Relaxed structures from a DFT study of an O vacancy near the interface of amorphous HfO2 on amorphous In3GaZn2O8

They can include metastable forms and reference structures, such as a clean host or a free molecule. Learned potentials proposed many of the starting structures, and made any amorphous part.

A periodic cell (Ga20Hf80In60O319Zn40, charge +1, net moment 1 μB), relaxed in HSE06:
519
Lattice="11 11 0 -11 11 0 0 0 26.6804" pbc="T T T"
O 4.348 5.781 0.323
In 1.722 9.241 0.266
O 4.329 16.789 0.327
In 1.713 20.252 0.267
O -5.947 11.031 0.524
O 5.034 11.036 0.53
Ga 0.831 4.083 0.744
O -7.528 8.292 0.715
O 3.483 8.287 0.717
Ga 0.828 15.077 0.764
In -1.362 1.828 0.945
O -0.493 5.396 0.907
O -0.49 16.4 0.934
In -1.355 12.825 0.953
O 0.414 7.782 1.115
Zn -5.93 12.891 1.097
Zn 5.05 12.891 1.111
O 0.407 18.789 1.121
O -3.974 5.319 1.421
Zn -4.094 7.408 1.42
Zn 6.9 7.398 1.414
O -3.964 16.312 1.431
O -3.559 9.671 1.46
O 7.42 9.674 1.465
O -2.139 7.357 1.56
O -2.147 18.359 1.553
In -1.384 9.399 1.789
In -1.396 20.39 1.801
O 0.594 2.6 1.899
O 0.7 10.214 1.897
In 1.905 11.945 1.922
In -9.109 11.954 1.943
O 0.592 13.583 1.911
O 0.69 21.219 1.899
O 1.944 5.068 1.962
In -6.157 9.523 1.951
In 4.854 9.525 1.958
O 1.933 16.061 1.988
In 3.666 6.53 2.104
In 3.657 17.53 2.111
In -2.107 5.277 2.339
Zn -3.778 11.417 2.284
Zn 7.211 11.42 2.292
Ga 0.738 6.461 2.399
O -7.44 13.165 2.412
O 3.549 13.166 2.447
Zn -5.067 15.136 2.436
Zn 5.927 15.135 2.42
In -2.104 16.292 2.373
Ga 0.728 17.465 2.408
O -1.76 11.416 2.478
O 9.233 11.41 2.463
O -4.56 13.288 2.516
O 6.439 13.289 2.5
O -1.832 3.216 2.759
O -5.621 7.634 2.754
O 5.386 7.633 2.757
O -1.824 14.228 2.794
O -7.889 10.422 2.92
O 3.111 10.415 2.921
Zn 3.024 3.822 3.264
O 2.122 7.357 3.272
Zn 3.017 14.829 3.305
O 2.117 18.367 3.267
O 4.606 5.044 3.447
O 4.607 16.04 3.441
O -5.227 10.708 3.528
O 5.762 10.712 3.549
O -0.499 5.956 3.651
In 1.533 9.252 3.694
O -0.512 17.005 3.676
In 1.524 20.261 3.681
Zn -6.772 11.865 3.813
Zn 4.203 11.853 3.845
O -0.742 9.094 3.884
O -0.754 20.106 3.911
In -0.003 3.384 3.986
Zn -3.239 13.451 3.965
Zn 7.758 13.457 3.952
In -0.001 14.363 4.01
O -3.101 5.627 4.237
O 0.669 1.305 4.279
O 0.641 12.307 4.332
O -3.105 16.64 4.269
In -1.056 11.112 4.517
In 9.938 11.15 4.491
In -5.232 6.57 4.648
In 5.772 6.58 4.655
In -1.759 7.383 4.673
In -1.765 18.403 4.728
O 1.855 3.975 4.762
O 1.835 15.014 4.798
O -3.721 8.083 4.873
O 7.271 8.096 4.913
O -2.997 11.667 4.924
O 8 11.695 4.918
In -4.375 9.922 5.292
In 6.623 9.947 5.315
O 3.454 12.321 5.51
O -7.512 12.374 5.471
O -1.206 3.678 5.636
O 3.845 6.906 5.693
O -9.159 9.296 5.732
O 1.847 9.302 5.747
O -3.91 14.099 5.698
O 7.051 14.105 5.669
O -1.179 14.735 5.669
O 3.824 17.904 5.663
Ga -2.912 4.658 5.849
Ga -2.902 15.673 5.884
In 2.616 5.255 6.199
In -9.461 12.156 6.215
In 2.581 16.287 6.248
O -6.273 9.743 6.28
O 4.739 9.709 6.346
In 1.515 12.119 6.263
O -4.688 5.511 6.352
O -4.692 16.496 6.36
Ga -7.637 8.482 6.472
Ga 3.346 8.469 6.52
O -0.357 11.009 6.544
O 10.651 11.049 6.493
O -1.086 7.906 6.558
O -1.138 18.907 6.657
Ga -6.728 11.448 6.857
Ga 4.246 11.409 6.906
In -3.374 12.387 6.905
In 7.616 12.439 6.916
Zn -5.49 14.592 6.874
Zn 5.489 14.599 6.851
Zn 0.286 20.183 6.909
Zn 0.327 9.155 6.985
O -3.598 10.339 7.201
O 7.471 10.374 7.182
O 1.014 5.496 7.44
O -5.42 12.593 7.417
O 5.561 12.569 7.404
O 3.851 4.277 7.508
O -2.191 5.303 7.461
O 3.817 15.257 7.503
O -2.182 16.326 7.504
In -0.428 3.97 7.644
O 1.01 16.581 7.58
In -0.413 14.977 7.65
O 0.844 2.243 7.909
Ga -1.829 7.031 7.948
O -8.23 11.335 7.884
O 2.74 11.282 7.935
O 0.84 13.252 7.929
O -1.931 13.264 8.044
Ga -1.989 18.07 8.017
O -1.937 2.32 8.055
Zn -4.817 17.078 8.141
Zn -4.603 6.041 8.165
O -8.078 8.117 8.231
O 2.796 8.098 8.252
In 10.317 11.626 8.513
In -0.698 11.542 8.579
O 7.363 7.562 8.746
O -3.437 7.539 8.755
O 6.347 15.052 8.797
O 0.57 20.831 8.771
Zn 1.465 6.683 8.93
O 0.485 9.736 8.894
O -4.676 15.139 8.921
Zn 1.663 17.732 8.99
In -3.965 9.642 9.094
In 7.059 9.699 9.068
O -0.56 7.005 9.305
Zn -5.603 12.279 9.413
Zn 5.44 12.303 9.41
Zn -8.883 12.89 9.356
Zn 2.135 12.916 9.359
In -8.246 9.812 9.457
In 2.64 9.772 9.541
In 4.344 15.424 9.537
In 4.236 4.422 9.573
O -6.013 10.353 9.604
O 5.091 10.356 9.617
O -1.012 18.2 9.622
In -2.969 3.34 9.736
O -1.965 10.018 9.75
O 9.078 9.992 9.716
O -3.733 12.172 9.737
O 7.314 12.193 9.707
In -2.999 14.227 9.654
O -0.949 4.208 9.787
O -5.687 6.381 9.832
O 5.085 6.426 9.801
O -1.022 15.176 9.764
O -7.033 13.409 9.898
O 3.998 13.421 9.901
Ga -0.343 19.935 10.117
O 2.553 5.571 10.243
Ga -0.502 8.781 10.267
O 2.725 16.617 10.275
O -0.568 1.153 10.499
O -0.615 12.188 10.532
O 1.303 18.975 10.59
O -8.696 11.381 10.74
O 2.303 11.425 10.746
Ga -1.154 16.743 10.727
Ga -1.188 5.866 10.779
O 1.391 8.018 10.77
In 6.74 7.025 10.919
In -3.964 7.024 10.983
In 3.561 7.167 11.147
O 1.634 2.889 11.203
O -2.978 5.23 11.168
O -4.369 9.036 11.161
O 6.81 9.051 11.232
In 8.535 11.557 11.238
O 1.626 13.927 11.172
In 3.857 18.13 11.155
O -1.828 7.628 11.33
In -2.492 11.564 11.272
O -7.46 9.084 11.544
O 3.648 9.148 11.529
O -2.842 16.692 11.45
In -0.403 2.987 11.58
Ga -5.852 10.081 11.582
Ga 5.248 10.086 11.568
In -0.4 13.982 11.632
O -2.53 13.798 11.705
O -2.49 2.673 11.751
Zn -10.251 11.347 11.839
Zn 0.748 11.352 11.849
In -7.452 12.873 11.931
In 3.575 12.854 11.925
O -0.29 20.562 11.971
O 4.016 4.034 12.101
In 1.995 4.714 12.127
O -0.226 9.659 12.078
O 4.061 14.995 12.137
In 2.068 15.713 12.111
O -0.081 16.204 12.119
O -0.144 5.19 12.182
O -5.591 11.851 12.23
O 5.462 11.86 12.236
O 5.291 6.741 12.535
O -5.564 6.694 12.563
In 1.34 19.253 12.688
In 1.254 8.303 12.842
Zn -2.952 4.176 12.908
Zn -2.985 15.278 12.899
O -2.953 10.692 13.04
O -0.192 1.441 13.146
In -1.916 8.776 13.081
O 8.112 10.745 13.061
O 2.585 17.547 13.13
O 2.522 6.546 13.184
O -0.213 12.468 13.162
In -1.892 19.894 13.195
Ga 4.917 5.078 13.275
Ga 4.992 16.041 13.285
O -8.402 11.962 13.559
O 2.602 11.968 13.556
O -5.811 9.818 13.656
O 5.237 9.845 13.683
O -0.379 18.452 13.677
O -4.633 15.116 13.788
O 6.407 15.051 13.828
O -0.355 7.466 13.884
O 1.182 14.88 13.928
O 1.203 3.876 13.963
Zn -5.143 8.011 14.003
Zn 5.853 8.017 13.968
O -3.266 18.711 14.033
O -3.285 7.729 14.115
Hf -4.665 11.395 14.228
Hf 6.342 11.438 14.248
Zn -7.65 10.321 14.329
Zn 3.383 10.339 14.331
Hf -0.042 16.551 14.328
O -1.802 4.554 14.424
Hf -0.039 5.549 14.381
O -1.771 15.52 14.385
O 2.236 8.749 14.646
O 2.201 19.729 14.567
Hf 1.175 1.977 14.693
Zn -1.233 11.692 14.73
Zn 9.756 11.733 14.723
Hf 1.176 12.979 14.697
O 4.287 5.281 15.012
O 4.308 16.287 15.002
O -5.798 12.918 15.093
O 5.183 12.924 15.11
Hf 3.106 17.99 15.317
Hf 3.115 6.982 15.358
O -10.546 10.898 15.378
O 0.483 10.916 15.381
O -2.955 11.435 15.408
O 8.051 11.419 15.424
Zn -2.71 6.719 15.592
Zn -2.737 17.726 15.571
O -0.571 2.405 15.667
O -6.139 7.967 15.679
O 4.889 7.958 15.664
O -0.563 13.392 15.68
O 1.472 5.887 15.823
Hf -5.189 14.89 15.772
Hf 5.807 14.898 15.8
O 1.454 16.896 15.757
O -5.186 10.742 16.166
O 5.827 10.765 16.191
O -8.554 13.345 16.229
O 2.447 13.366 16.225
O -1.007 16.957 16.188
O -1.004 5.935 16.253
O -7.91 10.693 16.275
O 3.103 10.708 16.282
Hf -1.752 3.846 16.447
O -4.061 5.451 16.394
O -3.52 13.813 16.377
O 7.469 13.797 16.397
Hf -1.736 14.849 16.42
O -4.068 16.46 16.365
Hf -9.651 9.722 16.701
Hf 1.364 9.727 16.698
Hf -6.683 12.196 16.842
Hf 4.321 12.199 16.863
O 7.636 7.953 17.041
O -3.369 7.94 17.072
O 2.462 7.825 17.245
Hf -5.202 8.927 17.204
Hf 5.796 8.933 17.199
O 2.409 18.815 17.184
Hf -3.219 11.933 17.331
Hf 7.774 11.922 17.348
O -6.359 14.386 17.329
O -0.218 8.287 17.388
O 4.631 14.391 17.352
O -0.238 19.282 17.375
O 0.132 4.104 17.591
Hf 0.632 6.409 17.645
O 0.141 15.129 17.566
Hf 0.633 17.41 17.604
O -1.536 10.702 17.677
O 9.459 10.696 17.689
Hf 2.014 3.315 17.904
Hf 2.025 14.323 17.904
O -1.759 2.093 18.246
O -2.367 4.663 18.215
O -1.762 13.103 18.238
O -2.353 15.682 18.182
O -5.067 12.272 18.31
O 5.931 12.272 18.335
Hf -3.921 17.022 18.339
Hf -3.917 6.025 18.36
O -5.697 7.398 18.442
O 5.306 7.396 18.43
Hf -1.967 8.822 18.352
Hf -1.973 19.817 18.356
O -6.511 9.902 18.527
O 4.484 9.9 18.524
O -3.79 10.036 18.514
O 7.204 10.024 18.52
O -9.724 10.675 18.477
O 1.28 10.686 18.476
O 2.174 5.183 18.703
O -7.643 12.883 18.672
O 3.349 12.884 18.683
O 2.175 16.2 18.683
O 0.898 2.143 19.126
O 0.887 13.159 19.113
Hf -0.518 0.578 19.24
Hf -0.518 11.587 19.232
O -5.02 15.801 19.3
O 5.973 15.808 19.319
Hf -0.948 3.691 19.441
Hf 3.631 8.157 19.422
Hf -5.767 13.994 19.444
Hf -0.941 14.703 19.421
O -0.311 5.887 19.502
O -2.651 7.2 19.503
Hf -7.341 8.168 19.461
Hf 5.234 13.999 19.462
O -0.305 16.908 19.483
O -2.666 18.196 19.491
O 1.521 7.737 19.758
O 1.549 18.755 19.763
O -0.984 9.504 20
Hf -5.108 10.711 20.029
Hf 5.882 10.699 20.037
O -0.98 20.492 20.003
Hf -8.506 11.695 20.102
Hf 2.49 11.691 20.106
O -4.175 13.44 20.498
O 6.824 13.451 20.516
Hf 1.536 5.792 20.636
Hf 1.539 16.805 20.621
O -1.17 1.958 20.704
O -2.291 4.514 20.726
O 3.636 6.552 20.651
O -6.486 12.047 20.723
O 4.509 12.043 20.732
O -1.172 12.971 20.695
O -2.293 15.52 20.703
O 3.644 17.546 20.66
O -8.277 9.747 20.771
O 2.712 9.735 20.754
O -5.938 9.031 20.912
O 5.055 9.028 20.907
O 0.485 4.007 21.033
O -10.367 11.202 21.005
O 0.628 11.208 21.002
O 0.482 15.02 21.02
Hf -1.695 6.351 21.146
O -6.694 14.696 21.148
Hf -1.692 17.355 21.131
Hf 0.705 9.089 21.196
O 4.301 14.695 21.162
Hf 0.713 20.09 21.2
O -3.686 10.634 21.379
O 7.314 10.632 21.378
O -8.699 12.941 21.721
O 2.294 12.945 21.722
O 0.114 6.992 21.876
O 0.116 17.999 21.864
Hf -3.503 14.491 21.983
Hf 7.487 14.5 22.003
Hf 0.316 2.161 22.086
O -2.95 7.616 22.102
Hf 0.309 13.171 22.082
O -2.947 18.615 22.092
Hf 4.4 5.499 22.235
Hf 4.391 16.498 22.252
O -4.59 5.218 22.394
O -4.58 16.213 22.382
O 2.263 5.646 22.533
O 2.253 16.646 22.526
Hf -7.1 9.159 22.627
Hf 3.897 9.151 22.614
Hf -2.784 9.531 22.665
Hf 8.219 9.527 22.662
Hf -6.841 13.162 22.659
Hf 4.151 13.158 22.665
O 1.963 8.572 22.825
O -0.769 9.409 22.796
O 1.967 19.573 22.832
O -0.767 20.407 22.797
O -2.141 5.365 23.072
O 4.205 11.047 23.124
O -6.787 11.056 23.126
O -2.126 16.367 23.058
O -4.797 13.367 23.244
O -2.102 2.623 23.274
O -6.204 7.386 23.274
O 4.793 7.381 23.268
O 6.193 13.367 23.259
O -2.096 13.626 23.266
O 4.044 4.057 23.636
O 4.032 15.053 23.647
O 0.601 0.689 23.719
O 0.594 11.697 23.715
O 0.428 3.262 23.815
Hf -3.73 6.594 23.804
Hf 1.356 6.873 23.825
O 0.428 14.269 23.816
Hf -3.719 17.586 23.796
Hf 1.352 17.871 23.822
O -2.375 10.92 24.242
O 8.623 10.916 24.241
O 7.295 8.644 24.258
O -3.712 8.654 24.262
Hf -1.281 4.222 24.551
O -7.784 12.842 24.565
O 3.209 12.834 24.568
Hf -1.283 15.231 24.552
Hf -0.478 10.259 24.688
Hf -3.456 12.709 24.665
Hf 7.541 12.703 24.67
Hf -0.481 21.256 24.689
O -7.243 9.221 24.849
O 3.754 9.211 24.847
O -0.061 5.919 24.902
O -4.855 11.206 24.937
O 6.141 11.196 24.939
O -0.055 16.918 24.913
O -5.241 5.818 25.003
O 5.77 5.816 24.995
O 2.818 6.314 25.043
O 2.817 17.317 25.034
O 0.598 8.515 25.239
O 0.595 19.514 25.241
Hf 1.173 1.911 25.26
Hf -6.865 11.137 25.273
Hf 4.131 11.128 25.271
Hf 1.167 12.917 25.256
O -2.967 3.513 25.474
O -2.574 6.251 25.476
O -2.968 14.518 25.466
O -2.564 17.236 25.469
Hf 3.852 4.345 25.604
Hf -6.506 7.405 25.596
Hf 4.501 7.4 25.588
Hf 3.844 15.349 25.615
Hf -3.694 9.905 26.072
Hf 7.308 9.899 26.071
O -0.146 0.579 26.189
O -0.407 3.128 26.198
O -1.692 9.158 26.207
O -0.148 11.585 26.187
O -0.41 14.137 26.206
O -1.695 20.155 26.212
O 2.161 3.527 26.271
Zn -4.238 4.693 26.301
O 2.158 14.523 26.285
Zn -4.234 15.696 26.306
Hf -0.965 7.12 26.358
O -5.727 14.199 26.398
O 5.261 14.206 26.416
Hf -0.964 18.118 26.365
O 6.054 8.311 26.545
O -8.619 11.305 26.506
O 2.377 11.297 26.502
O -4.951 8.318 26.55
O -3.04 11.975 26.623
O 7.959 11.968 26.617
